Relaxed structures: I41/amd ThCl4(001) on Fd-3m Si(100)

1 cell of ThCl4(001) on 5 of Si(100), with [100] along [01-3]; the film is strained by +1.0% and +1.0% in the plane and −0.8% along its normal. The learned potential PET-MAD placed the film on the substrate, for up to three pairs of terminations. DFT then relaxed up to 6 Å on each side of the interface, with the rest of the substrate held and the rest of the film rigid, and the same atoms of each slab alone.

The interface (40 Cl, 10 H, 85 Si and 10 Th atoms), relaxed in r2SCAN+rVV10:
145
Lattice="3.8403 7.6806 0 -7.6806 3.8403 0 0 0 56" pbc="T T F"
H -1.918 1.659 6.743
H -5.758 5.5 6.743
H -1.918 5.5 6.743
H 1.923 5.5 6.743
H -1.918 9.34 6.743
H -5.766 3.691 7.893
H -1.926 3.691 7.893
H -5.766 7.531 7.893
H -1.926 7.531 7.893
H 1.915 7.531 7.893
Si -1.92 2.223 8.117
Si -5.761 6.063 8.117
Si -1.92 6.063 8.117
Si 1.92 6.063 8.117
Si -1.92 9.904 8.117
Si -0.001 1.895 9.408
Si -3.842 5.736 9.408
Si -0.001 5.736 9.408
Si -3.842 9.576 9.408
Si -0.001 9.576 9.408
Si -3.84 3.818 10.765
Si 0 3.818 10.765
Si -3.84 7.658 10.765
Si 0 7.658 10.765
Si -3.84 11.498 10.765
Si -5.761 3.842 12.121
Si -1.921 3.842 12.121
Si 1.92 3.842 12.121
Si -1.921 7.683 12.121
Si 1.92 7.683 12.121
Si -1.92 1.92 13.475
Si -5.76 5.76 13.475
Si -1.92 5.76 13.475
Si 1.92 5.76 13.475
Si -1.92 9.601 13.475
Si -3.84 1.92 14.833
Si 0 1.92 14.833
Si -3.84 5.76 14.833
Si 0 5.76 14.833
Si -3.84 9.601 14.833
Si 0 0 16.191
Si -3.84 3.84 16.191
Si 0 3.84 16.191
Si -3.84 7.681 16.191
Si 0 7.681 16.191
Si -5.76 3.84 17.549
Si -1.92 3.84 17.549
Si 1.92 3.84 17.549
Si -1.92 7.681 17.549
Si 1.92 7.681 17.549
Si -1.92 1.92 18.906
Si -5.76 5.76 18.906
Si -1.92 5.76 18.906
Si 1.92 5.76 18.906
Si -1.92 9.601 18.906
Si -3.84 1.92 20.264
Si 0 1.92 20.264
Si -3.84 5.76 20.264
Si 0 5.76 20.264
Si -3.84 9.601 20.264
Si 0 0 21.622
Si -3.84 3.84 21.622
Si 0 3.84 21.622
Si -3.84 7.681 21.622
Si 0 7.681 21.622
Si -5.76 3.84 22.979
Si -1.92 3.84 22.979
Si 1.92 3.84 22.979
Si -1.92 7.681 22.979
Si 1.92 7.681 22.979
Si -1.92 1.92 24.337
Si -5.76 5.76 24.337
Si -1.92 5.76 24.337
Si 1.92 5.76 24.337
Si -1.92 9.601 24.337
Si -0.017 1.857 25.717
Si -3.823 1.952 25.686
Si -0.01 5.688 25.678
Si -3.839 5.834 25.677
Si -3.838 9.626 25.731
Si 0.059 7.647 26.948
Si -3.781 3.93 27.011
Si -0.061 3.757 27.066
Si -3.844 7.723 27.102
Si 3.768 7.658 27.177
Si -5.713 3.872 28.364
Si 1.86 3.868 28.399
Si -1.827 7.623 28.361
Si -1.958 3.796 28.514
Si 1.787 7.647 28.539
Si -0.883 9.596 29.152
Si -1.168 5.754 29.639
Si -5.362 5.75 29.675
Si -2.546 1.91 29.84
Si 1.276 5.713 29.855
Cl 0.529 2.106 31.001
Cl -3.248 9.953 31.502
Cl -2.09 6.17 31.58
Th -4.991 7.683 31.819
Cl 0.731 4.525 33.278
Cl 2.405 8.097 33.417
Cl -0.444 9.614 33.399
Cl -5.146 5.335 33.756
Th -2.825 10.838 34.114
Cl -3.72 8.32 34.377
Cl -1.802 3.689 35.202
Cl -0.513 6.667 35.242
Th 0.943 8.922 35.766
Cl 3.37 7.779 36.433
Cl -1.394 10.216 36.452
Cl 1.379 3.884 37.055
Cl -3.405 6.302 37.054
Th -1.014 5.092 37.628
Cl -2.225 2.701 38.202
Cl 0.192 7.487 38.198
Cl -6.058 4.619 38.912
Cl -3.649 9.408 38.91
Th -4.855 7.013 39.484
Cl 0.433 4.381 40.056
Cl -2.461 5.806 40.056
Cl 2.355 8.222 40.766
Cl -0.541 9.644 40.767
Th -2.934 10.852 41.34
Cl -5.569 5.567 41.91
Cl -4.145 8.461 41.914
Cl -1.728 3.648 42.623
Cl -0.297 6.539 42.624
Th 0.906 8.933 43.196
Cl 3.3 7.726 43.768
Cl -1.487 10.142 43.768
Cl 1.369 3.905 44.454
Cl -3.389 6.282 44.451
Th -1.013 5.092 45.07
Cl -2.233 2.683 45.657
Cl 0.178 7.508 45.663
Cl -6.015 4.681 46.038
Cl -3.673 9.334 46.038
Th -4.853 7.011 46.875
Cl 0.429 4.377 47.492
Cl -2.452 5.809 47.494
Th -2.937 10.853 48.229
Cl 2.519 8.13 48.816
Cl -0.714 9.758 48.871
Cl -5.608 5.532 49.199
Cl -4.119 8.499 49.198

The strained slab of I41/amd ThCl4(001) alone (40 Cl and 10 Th atoms), relaxed in r2SCAN+rVV10:
50
Lattice="3.8403 7.6806 0 -7.6806 3.8403 0 0 0 30.72" pbc="T T F"
Cl -6.039 4.655 6.575
Cl -3.685 9.354 6.575
Cl -2.625 5.889 6.933
Cl 0.586 4.283 6.973
Th -4.857 7.002 7.524
Cl 2.341 8.202 8.273
Cl -0.536 9.64 8.271
Th -2.937 10.842 8.87
Cl -5.594 5.486 9.727
Cl -4.107 8.511 9.727
Cl -1.735 3.65 10.117
Cl -0.301 6.51 10.117
Th 0.903 8.92 10.691
Cl 3.284 7.739 11.308
Cl -1.475 10.105 11.308
Cl 1.376 3.871 12.003
Cl -3.408 6.289 12.002
Th -1.017 5.079 12.576
Cl -2.228 2.688 13.149
Cl 0.189 7.474 13.146
Cl -6.061 4.606 13.86
Cl -3.652 9.396 13.858
Th -4.858 7 14.432
Cl 0.43 4.368 15.003
Cl -2.464 5.793 15.004
Cl 2.352 8.209 15.714
Cl -0.544 9.631 15.715
Th -2.937 10.839 16.288
Cl -5.572 5.554 16.858
Cl -4.148 8.449 16.862
Cl -1.731 3.635 17.57
Cl -0.3 6.526 17.572
Th 0.903 8.92 18.144
Cl 3.297 7.713 18.716
Cl -1.49 10.129 18.715
Cl 1.366 3.892 19.402
Cl -3.393 6.269 19.399
Th -1.016 5.079 20.017
Cl -2.236 2.67 20.605
Cl 0.175 7.495 20.61
Cl -6.018 4.668 20.986
Cl -3.676 9.321 20.986
Th -4.856 6.998 21.823
Cl 0.426 4.364 22.439
Cl -2.455 5.796 22.442
Th -2.94 10.84 23.177
Cl 2.516 8.118 23.764
Cl -0.717 9.745 23.819
Cl -5.611 5.519 24.147
Cl -4.122 8.486 24.146
